Relaxed surfaces of SiCu2Te3 (I-4m2)

Miller indices refer to the conventional cell with roughly a = 4.2 Å, c = 17.9 Å. A slab's termination, or an adsorbate's site, needn't be the most stable one. Unless it was free, the lattice is the bulk crystal's, which may come from another functional.

A (001) slab (4 Cu, 2 Si and 6 Te atoms), relaxed in RPBE with the first 4 atoms held:
12
Lattice="4.3348 0 0 0 8.6696 0 0 0 21.7434" pbc="T T F"
Cu 2.167 2.167 9.967
Cu 2.167 6.502 9.967
Te 0 2.167 11.464
Te 0 6.502 11.464
Te 2.167 0.15 8.307
Te 2.167 4.185 8.307
Cu 0 5.223 9.014
Cu 0 7.781 9.014
Si 0 0.084 13.109
Si 0 4.251 13.109
Te 2.167 0.037 14.587
Te 2.167 4.298 14.587

A (001) slab (4 Cu, 2 Si and 6 Te atoms), relaxed in RPBE with the first 6 atoms held:
12
Lattice="4.3348 0 0 0 8.6696 0 0 0 21.7434" pbc="T T F"
Te 2.167 0.15 7.057
Te 2.167 4.185 7.057
Cu 0 5.223 7.764
Cu 0 7.781 7.764
Cu 2.167 2.167 8.717
Cu 2.167 6.502 8.717
Te 0 2.167 10.223
Te 0 6.502 10.32
Si 0 0.096 11.904
Si 0 4.238 11.904
Te 2.167 0.053 13.381
Te 2.167 4.281 13.381

A (001) slab (4 Cu, 2 Si and 6 Te atoms), relaxed in RPBE with the first 6 atoms held:
12
Lattice="4.3348 0 0 0 8.6696 0 0 0 21.7434" pbc="T T F"
Te 2.167 0.037 5.906
Te 2.167 4.298 5.906
Si 0 0.084 7.384
Si 0 4.251 7.384
Te 0 2.167 9.03
Te 0 6.502 9.03
Cu 2.167 2.167 10.548
Cu 2.167 6.502 10.766
Cu 0 5.217 11.521
Cu 0 7.788 11.521
Te 2.167 0.172 12.236
Te 2.167 4.163 12.236

A (001) slab with H added as an adsorbate (8 Cu, 1 H, 4 Si and 12 Te atoms), relaxed in RPBE with the first 12 atoms held:
25
Lattice="8.6696 0 0 0 8.6696 0 0 0 21.7434" pbc="T T F"
Te 2.167 0.15 7.057
Te 6.502 0.15 7.057
Te 2.167 4.185 7.057
Te 6.502 4.185 7.057
Cu 0 5.223 7.764
Cu 4.335 5.223 7.764
Cu 0 7.781 7.764
Cu 4.335 7.781 7.764
Cu 2.167 2.167 8.717
Cu 6.502 2.167 8.717
Cu 2.167 6.502 8.717
Cu 6.502 6.502 8.717
Te 4.335 2.237 10.218
Te 0 2.254 10.299
Te 0 6.59 10.282
Te 4.335 6.6 10.287
Si 0 4.448 11.744
Si 4.335 4.376 11.812
Si 4.335 0.233 11.96
Si 0 1.172 12.686
Te 2.192 4.411 13.251
Te 6.477 4.411 13.251
Te 2.196 8.66 13.443
Te 6.474 8.66 13.443
H 0 2.409 13.54

A (001) slab with H added as an adsorbate (8 Cu, 1 H, 4 Si and 12 Te atoms), relaxed in RPBE with the first 12 atoms held:
25
Lattice="8.6696 0 0 0 8.6696 0 0 0 21.7434" pbc="T T F"
Te 2.167 0.037 5.906
Te 6.502 0.037 5.906
Te 2.167 4.298 5.906
Te 6.502 4.298 5.906
Si 0 0.084 7.384
Si 4.335 0.084 7.384
Si 0 4.251 7.384
Si 4.335 4.251 7.384
Te 0 2.167 9.03
Te 4.335 2.167 9.03
Te 0 6.502 9.03
Te 4.335 6.502 9.03
Cu 2.167 2.679 10.38
Cu 6.502 2.146 10.589
Cu 2.167 6.397 10.736
Cu 6.502 6.413 10.758
Cu 0.001 5.046 11.413
Cu 4.334 5.046 11.413
Cu 4.348 7.625 11.605
Cu 8.656 7.625 11.605
H 2.167 1.254 11.712
Te 6.502 0.11 12.23
Te 6.502 4.126 12.301
Te 2.167 4.209 12.416
Te 2.167 8.444 12.641

A (001) slab with S added as an adsorbate (8 Cu, 1 S, 4 Si and 12 Te atoms), relaxed in RPBE with the first 12 atoms held:
25
Lattice="8.6696 0 0 0 8.6696 0 0 0 21.7434" pbc="T T F"
Te 2.167 0.15 7.057
Te 6.502 0.15 7.057
Te 2.167 4.185 7.057
Te 6.502 4.185 7.057
Cu 0 5.223 7.764
Cu 4.335 5.223 7.764
Cu 0 7.781 7.764
Cu 4.335 7.781 7.764
Cu 2.167 2.167 8.717
Cu 6.502 2.167 8.717
Cu 2.167 6.502 8.717
Cu 6.502 6.502 8.717
Te 4.335 2.285 10.206
Te 4.335 6.665 10.239
Te 0 6.541 10.314
Te 0 2.175 10.387
Si 0 4.384 11.767
Si 4.335 4.469 11.795
Si 4.335 0.241 11.916
Si 0 1.19 12.925
Te 2.194 4.217 13.267
Te 6.475 4.217 13.267
Te 2.306 8.65 13.474
Te 6.364 8.65 13.474
S 0 2.442 14.587

A (001) slab with S added as an adsorbate (8 Cu, 1 S, 4 Si and 12 Te atoms), relaxed in RPBE with the first 12 atoms held:
25
Lattice="8.6696 0 0 0 8.6696 0 0 0 21.7434" pbc="T T F"
Te 2.167 0.15 7.057
Te 6.502 0.15 7.057
Te 2.167 4.185 7.057
Te 6.502 4.185 7.057
Cu 0 5.223 7.764
Cu 4.335 5.223 7.764
Cu 0 7.781 7.764
Cu 4.335 7.781 7.764
Cu 2.167 2.167 8.717
Cu 6.502 2.167 8.717
Cu 2.167 6.502 8.717
Cu 6.502 6.502 8.717
Te 4.335 2.167 10.209
Te 0 6.502 10.216
Te 4.335 6.502 10.211
Te 0 2.167 10.479
Si 4.335 0.028 11.821
Si 4.335 4.307 11.821
Si 0 0.667 12.639
Si 0 3.668 12.639
Te 2.432 4.456 13.452
Te 6.238 4.456 13.452
Te 2.432 8.548 13.452
Te 6.238 8.548 13.452
S 0 2.167 14.243
